Relaxed point defects in Er4Zr3O12 (P-1)

Each is one defect in a periodic cell, named by the atoms that it adds and removes. Nearby atoms may have rearranged, and its site needn't be the most stable one. Unless it was free, the lattice is the bulk crystal's, which may come from another functional.

Mo in place of one Zr atom (Er16MoO48Zr11, charge +1, atomic moments summing to 0.9 μB), loosely relaxed in HSE06:
76
Lattice="7.3194 -6.2343 0.0047 7.2576 1.2885 -6.2786 10.5214 4.9459 6.2742" pbc="T T T"
O 14.007 -3.186 -5.546
Er 11.706 -3.221 -5.442
O 10.12 -1.55 -5.164
O 7.562 0.4 -4.442
Zr 8.297 -1.614 -4.22
Zr 14.59 -1.607 -4.213
Er 11.378 -0.049 -3.841
O 11.36 -4.349 -3.592
O 12.488 -1.947 -3.65
O 10.318 1.896 -3.558
O 8.36 -3.028 -2.674
O 14.643 -3.005 -2.664
O 9.467 -0.613 -2.737
O 15.758 -0.613 -2.735
O 13.604 3.233 -2.657
Er 8.429 1.356 -2.452
Er 9.473 -4.891 -2.446
Er 14.694 1.339 -2.447
Zr 12.555 -3.338 -2.082
Zr 11.504 2.895 -2.067
O 5.996 0.921 -1.954
O 12.261 0.924 -1.934
O 18.557 0.925 -1.929
O 10.724 -3.454 -1.132
O 9.684 2.824 -1.125
O 15.96 2.83 -1.115
Er 14.38 4.517 -0.874
Er 9.152 -1.696 -0.841
Er 15.428 -1.696 -0.84
O 6.894 -1.887 -0.682
O 13.156 -1.859 -0.735
O 19.442 -1.848 -0.725
O 8.229 0.495 -0.386
O 14.518 0.499 -0.378
O 20.833 0.469 -0.359
O 1.807 0.502 -0.292
Mo 7.32 -6.233 0.004
Zr 6.269 0.002 0.001
Zr 12.55 0.001 0
Zr 18.832 -0.001 -0.002
O 23.294 -0.501 0.291
O 4.268 -0.467 0.357
O 10.583 -0.498 0.377
O 16.872 -0.493 0.384
O 5.658 1.85 0.724
O 11.943 1.861 0.733
O 18.206 1.888 0.683
Er 9.672 1.698 0.839
Er 15.947 1.697 0.841
Er 10.721 -4.515 0.873
O 9.14 -2.829 1.115
O 15.416 -2.822 1.123
O 14.377 3.456 1.131
O 6.543 -0.923 1.928
O 12.838 -0.923 1.933
O 19.104 -0.919 1.953
Zr 13.597 -2.895 2.065
Zr 12.545 3.339 2.081
Er 10.406 -1.337 2.445
Er 15.627 4.894 2.445
Er 16.671 -1.355 2.451
O 11.496 -3.231 2.657
O 9.342 0.615 2.734
O 15.633 0.614 2.736
O 10.457 3.006 2.662
O 16.74 3.03 2.674
O 14.782 -1.894 3.557
O 12.612 1.949 3.648
O 13.74 4.351 3.591
Er 13.722 0.051 3.839
Zr 10.51 1.61 4.212
Zr 16.803 1.616 4.22
O 17.538 -0.399 4.441
O 14.98 1.551 5.162
Er 13.393 3.223 5.442
O 11.093 3.188 5.544

Mo in place of one Zr atom (Er16MoO48Zr11, atomic moments summing to 1.9 μB), relaxed in HSE06:
76
Lattice="7.3194 -6.2343 0.0047 7.2576 1.2885 -6.2786 10.5214 4.9459 6.2742" pbc="T T T"
O 14.005 -3.145 -5.571
Er 11.722 -3.255 -5.448
O 10.122 -1.544 -5.161
O 7.531 0.35 -4.36
Zr 8.295 -1.602 -4.22
Zr 14.585 -1.618 -4.222
Er 11.381 -0.057 -3.843
O 11.364 -4.341 -3.574
O 12.492 -1.946 -3.649
O 10.32 1.897 -3.562
O 8.374 -2.998 -2.664
O 14.647 -3.008 -2.668
O 9.496 -0.607 -2.724
O 15.765 -0.615 -2.728
O 13.606 3.227 -2.664
Er 8.426 1.342 -2.465
Er 9.453 -4.89 -2.436
Er 14.699 1.338 -2.444
Zr 12.548 -3.34 -2.084
Zr 11.508 2.899 -2.072
O 5.989 0.927 -1.935
O 12.266 0.925 -1.933
O 18.544 0.927 -1.931
O 10.733 -3.422 -1.127
O 9.691 2.829 -1.124
O 15.957 2.825 -1.118
Er 9.153 -1.699 -0.848
Er 15.427 -1.701 -0.841
Er 14.398 4.538 -0.847
O 6.896 -1.869 -0.697
O 13.161 -1.853 -0.737
O 19.446 -1.849 -0.729
O 1.897 0.514 -0.358
O 8.236 0.501 -0.387
O 14.517 0.497 -0.378
O 20.806 0.487 -0.37
Mo 7.32 -6.233 0.004
Zr 6.275 0.002 0.002
Zr 12.55 0.001 -0.001
Zr 18.826 -0.001 -0.002
O 4.294 -0.485 0.368
O 10.584 -0.495 0.377
O 16.864 -0.5 0.385
O 23.205 -0.514 0.356
O 5.654 1.85 0.728
O 11.938 1.856 0.735
O 18.204 1.87 0.698
Er 10.702 -4.536 0.846
Er 9.672 1.703 0.84
Er 15.948 1.699 0.847
O 9.143 -2.824 1.117
O 15.41 -2.827 1.124
O 14.368 3.422 1.126
O 6.556 -0.926 1.93
O 12.834 -0.924 1.933
O 19.11 -0.926 1.935
Zr 13.592 -2.898 2.07
Zr 12.552 3.343 2.081
Er 10.4 -1.337 2.443
Er 15.647 4.894 2.434
Er 16.675 -1.339 2.464
O 11.494 -3.225 2.664
O 9.335 0.617 2.727
O 15.603 0.609 2.724
O 10.453 3.009 2.666
O 16.726 3.001 2.663
O 14.779 -1.895 3.56
O 12.607 1.949 3.647
O 13.736 4.343 3.573
Er 13.718 0.06 3.842
Zr 10.515 1.62 4.222
Zr 16.806 1.603 4.218
O 17.569 -0.349 4.359
O 14.979 1.545 5.159
Er 13.377 3.256 5.449
O 11.095 3.147 5.569

Mo in place of one Zr atom (Er16MoO48Zr11, charge -1, atomic moments summing to 2.8 μB), loosely relaxed in HSE06:
76
Lattice="7.3194 -6.2343 0.0047 7.2576 1.2885 -6.2786 10.5214 4.9459 6.2742" pbc="T T T"
O 13.946 -3.047 -5.58
Er 11.724 -3.271 -5.441
O 10.12 -1.53 -5.155
O 7.517 0.329 -4.328
Zr 8.296 -1.602 -4.226
Zr 14.561 -1.633 -4.235
Er 11.376 -0.062 -3.841
O 12.476 -1.932 -3.605
O 10.316 1.9 -3.563
O 11.361 -4.329 -3.541
O 8.381 -2.989 -2.657
O 14.644 -3.013 -2.665
O 9.501 -0.6 -2.718
O 15.774 -0.613 -2.715
O 13.606 3.218 -2.677
Er 8.42 1.336 -2.469
Er 9.45 -4.896 -2.435
Er 14.714 1.339 -2.446
Zr 12.54 -3.336 -2.068
Zr 11.513 2.903 -2.073
O 5.988 0.934 -1.924
O 12.266 0.925 -1.933
O 18.534 0.928 -1.93
O 10.731 -3.394 -1.111
O 9.694 2.835 -1.124
O 15.96 2.822 -1.121
Er 9.154 -1.696 -0.853
Er 15.429 -1.703 -0.846
Er 14.419 4.552 -0.829
O 13.171 -1.853 -0.719
O 19.46 -1.858 -0.723
O 6.902 -1.836 -0.726
O 1.998 0.479 -0.423
O 8.239 0.514 -0.384
O 14.515 0.495 -0.377
O 20.781 0.506 -0.384
Mo 0.001 0.001 -0.001
Zr 6.275 0.005 0.005
Zr 12.55 0.001 -0.001
Zr 18.825 -0.004 -0.006
O 4.319 -0.504 0.384
O 10.584 -0.494 0.376
O 16.861 -0.512 0.383
O 23.102 -0.477 0.423
O 18.198 1.837 0.726
O 5.64 1.86 0.724
O 11.929 1.855 0.717
Er 10.681 -4.551 0.828
Er 9.672 1.705 0.845
Er 15.946 1.698 0.851
O 9.141 -2.819 1.12
O 15.405 -2.834 1.123
O 14.369 3.395 1.11
O 6.566 -0.925 1.929
O 12.835 -0.923 1.932
O 19.112 -0.932 1.923
Zr 13.587 -2.9 2.074
Zr 12.56 3.338 2.067
Er 10.387 -1.337 2.446
Er 15.651 4.897 2.435
Er 16.68 -1.334 2.468
O 11.494 -3.217 2.676
O 9.325 0.614 2.713
O 15.6 0.601 2.716
O 10.456 3.014 2.664
O 16.719 2.99 2.656
O 13.739 4.331 3.54
O 14.785 -1.899 3.563
O 12.625 1.933 3.603
Er 13.725 0.063 3.84
Zr 10.538 1.635 4.232
Zr 16.803 1.604 4.225
O 17.583 -0.326 4.327
O 14.979 1.532 5.154
Er 13.376 3.273 5.439
O 11.155 3.049 5.578

Mo in place of one Zr atom (Er16MoO48Zr11, charge -2, atomic moments summing to 2.1 μB), loosely relaxed in HSE06:
76
Lattice="7.3194 -6.2343 0.0047 7.2576 1.2885 -6.2786 10.5214 4.9459 6.2742" pbc="T T T"
Mo 14.625 -4.821 -6.175
Er 11.698 -3.259 -5.459
O 10.137 -1.544 -5.143
O 7.513 0.262 -4.291
Zr 14.647 -1.845 -4.242
Zr 8.296 -1.634 -4.19
Er 11.453 -0.091 -3.855
O 12.554 -2.006 -3.65
O 11.343 -4.329 -3.543
O 10.404 1.869 -3.542
O 15.789 -0.651 -2.722
O 9.558 -0.61 -2.718
O 13.632 3.202 -2.686
O 8.389 -3.003 -2.626
Er 8.455 1.342 -2.551
O 14.646 -3.026 -2.543
Er 14.719 1.296 -2.469
Er 9.454 -4.901 -2.447
Zr 11.548 2.89 -2.056
Zr 12.524 -3.365 -2.042
O 5.952 0.943 -1.929
O 12.32 0.904 -1.935
O 18.53 0.937 -1.92
O 10.723 -3.386 -1.103
O 15.966 2.82 -1.103
O 9.736 2.858 -1.123
O 6.902 -1.698 -0.885
Er 9.152 -1.658 -0.863
Er 15.425 -1.704 -0.832
Er 14.46 4.566 -0.816
O 19.508 -1.855 -0.72
O 13.147 -1.832 -0.723
O 2.036 0.479 -0.459
O 14.535 0.483 -0.366
O 20.787 0.499 -0.392
O 8.245 0.568 -0.405
Zr 6.291 0.014 0.026
Zr 12.562 0.004 0.001
Zr 18.828 -0.015 -0.021
O 6.574 -4.078 0.312
O 4.326 -0.514 0.389
O 10.587 -0.458 0.378
O 16.875 -0.517 0.396
O 23.141 -0.423 0.454
O 18.223 1.831 0.725
O 5.608 1.893 0.71
O 11.94 1.876 0.697
Er 10.625 -4.561 0.845
Er 9.674 1.712 0.837
Er 15.968 1.696 0.884
O 9.175 -2.765 1.096
O 15.397 -2.836 1.126
O 14.383 3.402 1.112
O 6.588 -0.94 1.89
O 12.831 -0.925 1.932
O 19.125 -0.936 1.912
Zr 13.578 -2.91 2.08
Zr 12.568 3.345 2.063
Er 10.385 -1.326 2.446
Er 16.686 -1.33 2.487
Er 15.678 4.885 2.455
O 11.494 -3.208 2.712
O 9.328 0.618 2.717
O 15.607 0.585 2.744
O 10.454 3.016 2.666
O 16.719 2.955 2.66
O 13.744 4.315 3.535
O 14.787 -1.902 3.57
O 12.603 1.933 3.597
Er 13.717 0.064 3.834
O 17.618 -0.363 4.316
Zr 16.804 1.561 4.342
Zr 10.536 1.669 4.256
O 14.899 1.546 5.12
Er 13.36 3.282 5.45
O 11.141 3.095 5.603

Mo in place of one Zr atom (Er16MoO48Zr11, charge -3, atomic moments summing to 1.4 μB), loosely relaxed in HSE06:
76
Lattice="7.3194 -6.2343 0.0047 7.2576 1.2885 -6.2786 10.5214 4.9459 6.2742" pbc="T T T"
O 13.958 -3.06 -5.65
Er 11.747 -3.273 -5.454
O 10.211 -1.543 -5.114
Zr 14.568 -1.668 -4.271
Zr 8.301 -1.562 -4.336
O 7.481 0.373 -4.296
Er 11.39 -0.063 -3.839
O 12.506 -1.933 -3.601
O 10.311 1.897 -3.58
O 11.369 -4.31 -3.541
O 8.392 -2.957 -2.65
O 14.656 -3.018 -2.693
O 9.512 -0.584 -2.738
O 15.787 -0.617 -2.727
O 13.613 3.199 -2.731
Er 9.417 -4.91 -2.455
Er 8.418 1.327 -2.491
Er 14.767 1.345 -2.448
Zr 12.538 -3.347 -2.067
Zr 11.535 2.912 -2.078
O 18.577 0.8 -1.909
O 5.989 0.946 -1.912
O 12.268 0.924 -1.945
O 10.727 -3.399 -1.115
O 9.707 2.832 -1.14
O 15.915 2.764 -1.069
Er 9.135 -1.7 -0.888
O 6.875 -1.806 -0.753
Er 15.438 -1.704 -0.839
Er 14.498 4.54 -0.838
O 13.17 -1.873 -0.726
O 19.503 -1.906 -0.719
O 1.974 0.437 -0.429
O 8.229 0.512 -0.403
O 14.53 0.451 -0.387
O 20.791 0.52 -0.363
O 18.508 4.075 -0.212
Zr 6.275 0.019 0.012
Zr 12.549 0.008 -0.009
Zr 18.821 -0.021 -0.034
O 16.861 -0.575 0.421
O 4.319 -0.5 0.39
O 10.573 -0.485 0.352
O 23.091 -0.467 0.435
O 11.995 1.824 0.718
O 5.593 1.86 0.704
Er 10.653 -4.555 0.819
Er 9.708 1.696 0.824
Er 15.958 1.666 0.865
O 18.211 1.7 0.88
O 15.348 -2.855 1.109
O 9.135 -2.828 1.09
O 14.391 3.411 1.128
O 6.58 -0.942 1.905
O 12.786 -0.91 1.91
O 19.203 -0.906 1.933
Zr 13.553 -2.885 2.052
Zr 12.572 3.382 2.102
O 10.458 3.058 2.411
Er 15.669 4.908 2.435
Er 10.408 -1.272 2.488
Er 16.633 -1.346 2.564
O 16.724 3.001 2.629
O 11.469 -3.217 2.671
O 15.533 0.617 2.73
O 9.333 0.672 2.722
O 14.672 -1.865 3.541
O 13.835 4.34 3.579
O 12.557 1.988 3.655
Er 13.615 0.079 3.874
Zr 16.792 1.64 4.198
O 17.577 -0.245 4.282
Zr 10.442 2.064 4.265
O 14.96 1.556 5.15
Er 13.377 3.273 5.454
Mo 10.494 4.792 6.11

Mo in place of one Zr atom (Er16MoO48Zr11, charge -4), loosely relaxed in HSE06:
76
Lattice="7.3194 -6.2343 0.0047 7.2576 1.2885 -6.2786 10.5214 4.9459 6.2742" pbc="T T T"
Mo 14.739 -4.498 -5.569
Er 11.719 -3.275 -5.448
O 10.194 -1.551 -5.106
Zr 14.686 -2.224 -4.321
Zr 8.338 -1.645 -4.216
O 7.484 0.197 -4.208
Er 11.524 -0.073 -3.866
O 12.58 -2.009 -3.681
O 11.223 -4.316 -3.56
O 10.5 1.872 -3.496
O 9.602 -0.591 -2.715
O 15.805 -0.648 -2.676
O 8.397 -2.924 -2.589
Er 8.509 1.386 -2.609
O 13.649 3.221 -2.628
Er 14.696 1.26 -2.483
Er 9.36 -4.89 -2.414
O 14.613 -3.071 -2.351
Zr 12.488 -3.37 -2.094
Zr 11.58 2.863 -1.972
O 5.809 0.921 -1.902
O 12.339 0.892 -1.9
O 18.54 0.938 -1.899
O 10.684 -3.434 -1.096
O 15.99 2.822 -1.101
O 9.748 2.874 -1.106
O 6.851 -1.674 -0.871
Er 9.103 -1.625 -0.857
O 13.04 -1.791 -0.767
Er 15.363 -1.696 -0.836
Er 14.53 4.604 -0.786
O 19.581 -1.887 -0.633
O 18.562 3.954 -0.541
O 20.816 0.477 -0.402
O 8.203 0.587 -0.422
O 1.846 0.512 -0.319
O 14.515 0.485 -0.325
Zr 6.243 0.047 0.03
Zr 12.535 -0.009 0.013
Zr 18.846 -0.041 -0.002
O 6.488 -4.059 0.126
O 4.246 -0.485 0.355
O 16.882 -0.54 0.356
O 10.553 -0.435 0.391
O 23.231 -0.374 0.537
O 11.885 1.914 0.626
O 5.565 1.942 0.733
Er 9.625 1.705 0.823
Er 10.58 -4.536 0.881
Er 15.984 1.701 0.875
O 18.259 1.673 0.922
O 15.352 -2.847 1.125
O 9.182 -2.745 1.091
O 14.404 3.427 1.123
O 12.81 -0.952 1.936
O 19.147 -0.948 1.891
O 6.457 -0.68 1.923
Zr 12.556 3.361 1.995
Zr 13.548 -2.936 2.118
Er 16.662 -1.299 2.445
Er 10.321 -1.359 2.455
Er 15.649 4.909 2.499
O 16.69 2.955 2.643
O 9.297 0.598 2.696
O 15.503 0.594 2.677
O 10.431 3.04 2.667
O 11.488 -3.196 2.803
O 12.597 1.906 3.462
O 14.802 -1.892 3.581
O 13.666 4.33 3.574
Er 13.691 0.057 3.818
O 17.628 -0.229 4.041
Zr 10.561 1.644 4.217
Zr 16.773 1.581 4.278
O 14.836 1.555 5.077
Er 13.365 3.203 5.446
